Relaxed crystal structures

LaCm3O6 (P3m1), relaxed in r2SCAN:
{"group": "P3m1", "cell": {"a": 3.842, "c": 12.022}, "sites": [["La", "1b", "1/3", "2/3", 0.127], ["Cm", "1c", "2/3", "1/3", 0.3844], ["Cm", "1b", "1/3", "2/3", 0.6275], ["Cm", "1c", "2/3", "1/3", 0.8768], ["O", "1a", 0, 0, 1.0043], ["O", "1c", "2/3", "1/3", 0.1896], ["O", "1b", "1/3", "2/3", 0.3354], ["O", "1a", 0, 0, 0.5112], ["O", "1c", "2/3", "1/3", 0.6841], ["O", "1b", "1/3", "2/3", 0.8272]]}

LaCm3O6 (C2/m), relaxed in r2SCAN:
{"group": "C2/m", "cell": {"a": 13.282, "b": 7.696, "c": 6.013, "beta": 90.23}, "sites": [["La", "4i", 0.4145, 0, 0.2409], ["Cm", "4i", 0.9169, 0, 0.2446], ["Cm", "8j", 0.1663, 0.2456, 0.2507], ["O", "4i", 0.2454, 0, 0.01], ["O", "4g", 0, 0.2397, 0], ["O", "4i", 0.4141, 0, 0.6541], ["O", "4i", 0.9171, 0, 0.6397], ["O", "8j", 0.1677, 0.2462, 0.6421]]}

La2Th5O13 (R-3m), relaxed in r2SCAN:
{"group": "R-3m", "cell": {"a": 3.955, "c": 66.86}, "sites": [["Th", "3a", 0, 0, 0], ["Th", "6c", 0, 0, 0.3818], ["Th", "6c", 0, 0, 0.7635], ["La", "6c", 0, 0, 0.1442], ["O", "3b", 0, 0, 0.5], ["O", "6c", 0, 0, 0.3455], ["O", "6c", 0, 0, 0.0363], ["O", "6c", 0, 0, 0.7273], ["O", "6c", 0, 0, 0.418], ["O", "6c", 0, 0, 0.1085], ["O", "6c", 0, 0, 0.8006]]}

LaCmO3 (P3m1), relaxed in r2SCAN:
{"group": "P3m1", "cell": {"a": 3.874, "c": 6.044}, "sites": [["La", "1b", "1/3", "2/3", 0.243], ["Cm", "1c", "2/3", "1/3", 0.7512], ["O", "1a", 0, 0, 0.0127], ["O", "1c", "2/3", "1/3", 0.3717], ["O", "1b", "1/3", "2/3", 0.664]]}

La2Cm4O9 (P31m), relaxed in r2SCAN:
{"group": "P31m", "cell": {"a": 6.67, "c": 6.024}, "sites": [["Cm", "1a", 0, 0, 0.245], ["La", "2b", "1/3", "2/3", 0.2388], ["Cm", "3c", 0.3296, 0, 0.7483], ["O", "3c", 0.3305, 0, 0.3636], ["O", "3c", 0.6771, 0, 0.0054], ["O", "1a", 0, 0, 0.6432], ["O", "2b", "1/3", "2/3", 0.6594]]}
